Relaxed crystal structures

Ba2NiTeO6 (Fm-3m), relaxed in r2SCAN:
{"group": "Fm-3m", "cell": {"a": 8.108}, "sites": [["Ba", "8c", 0.25, 0.25, 0.25], ["Ni", "4a", 0, 0, 0], ["Te", "4b", 0.5, 0.5, 0.5], ["O", "24e", 0.2605, 0, 0]]}

Ba2PdTeO6 (Fm-3m), relaxed in r2SCAN:
{"group": "Fm-3m", "cell": {"a": 8.287}, "sites": [["Ba", "8c", 0.25, 0.25, 0.25], ["Pd", "4a", 0, 0, 0], ["Te", "4b", 0.5, 0.5, 0.5], ["O", "24e", 0.2662, 0, 0]]}

Ra2PdTeO6 (Fm-3m), relaxed in r2SCAN:
{"group": "Fm-3m", "cell": {"a": 8.397}, "sites": [["Ra", "8c", 0.25, 0.25, 0.25], ["Pd", "4a", 0, 0, 0], ["Te", "4b", 0.5, 0.5, 0.5], ["O", "24e", 0.2677, 0, 0]]}

Ra2NiTeO6 (Fm-3m), relaxed in r2SCAN:
{"group": "Fm-3m", "cell": {"a": 8.243}, "sites": [["Ra", "8c", 0.25, 0.25, 0.25], ["Ni", "4a", 0, 0, 0], ["Te", "4b", 0.5, 0.5, 0.5], ["O", "24e", 0.2627, 0, 0]]}

Ba2AgTeO6 (I4/mmm), relaxed in r2SCAN:
{"group": "I4/mmm", "cell": {"a": 5.786, "c": 8.754}, "sites": [["Ba", "4d", 0, 0.5, 0.25], ["Ag", "2a", 0, 0, 0], ["Te", "2b", 0, 0, 0.5], ["O", "4e", 0, 0, 0.2817], ["O", "8h", 0.2622, 0.2622, 0]]}

PdTiTeO6 (P312), relaxed in r2SCAN:
{"group": "P312", "cell": {"a": 5.15, "c": 4.604}, "sites": [["Pd", "1a", 0, 0, 0], ["Ti", "1d", "1/3", "2/3", 0.5], ["Te", "1f", "2/3", "1/3", 0.5], ["O", "6l", 0.3671, 0.0049, 0.2728]]}

PdGeTeO6 (P312), relaxed in HSE06:
{"group": "P312", "cell": {"a": 5.027, "c": 4.697}, "sites": [["Pd", "1a", 0, 0, 0], ["Ge", "1d", "1/3", "2/3", 0.5], ["Te", "1f", "2/3", "1/3", 0.5], ["O", "6l", 0.3644, -0.0037, 0.2791]]}

Ra2PdTeO6 (Fm-3m), relaxed in HSE06:
{"group": "Fm-3m", "cell": {"a": 8.376}, "sites": [["Ra", "8c", 0.25, 0.25, 0.25], ["Pd", "4a", 0, 0, 0], ["Te", "4b", 0.5, 0.5, 0.5], ["O", "24e", 0.2691, 0, 0]]}

PdGeTeO6 (P-31c), relaxed in r2SCAN:
{"group": "P-31c", "cell": {"a": 5.045, "c": 9.335}, "sites": [["Pd", "2b", 0, 0, 0], ["Ge", "2c", "1/3", "2/3", 0.25], ["Te", "2d", "2/3", "1/3", 0.25], ["O", "12i", 0.3637, -0.0051, 0.1381]]}

PdGeTeO6 (C2), relaxed in r2SCAN:
{"group": "C2", "cell": {"a": 5.308, "b": 8.382, "c": 4.835, "beta": 102.06}, "sites": [["Pd", "2a", 0, 0, 0], ["Ge", "2b", 0, 0.3319, 0.5], ["Te", "2b", 0, 0.6663, 0.5], ["O", "4c", 0.5809, -0.0035, 0.2764], ["O", "4c", 0.1438, 0.1811, 0.2804], ["O", "4c", 0.1516, 0.8208, 0.2782]]}
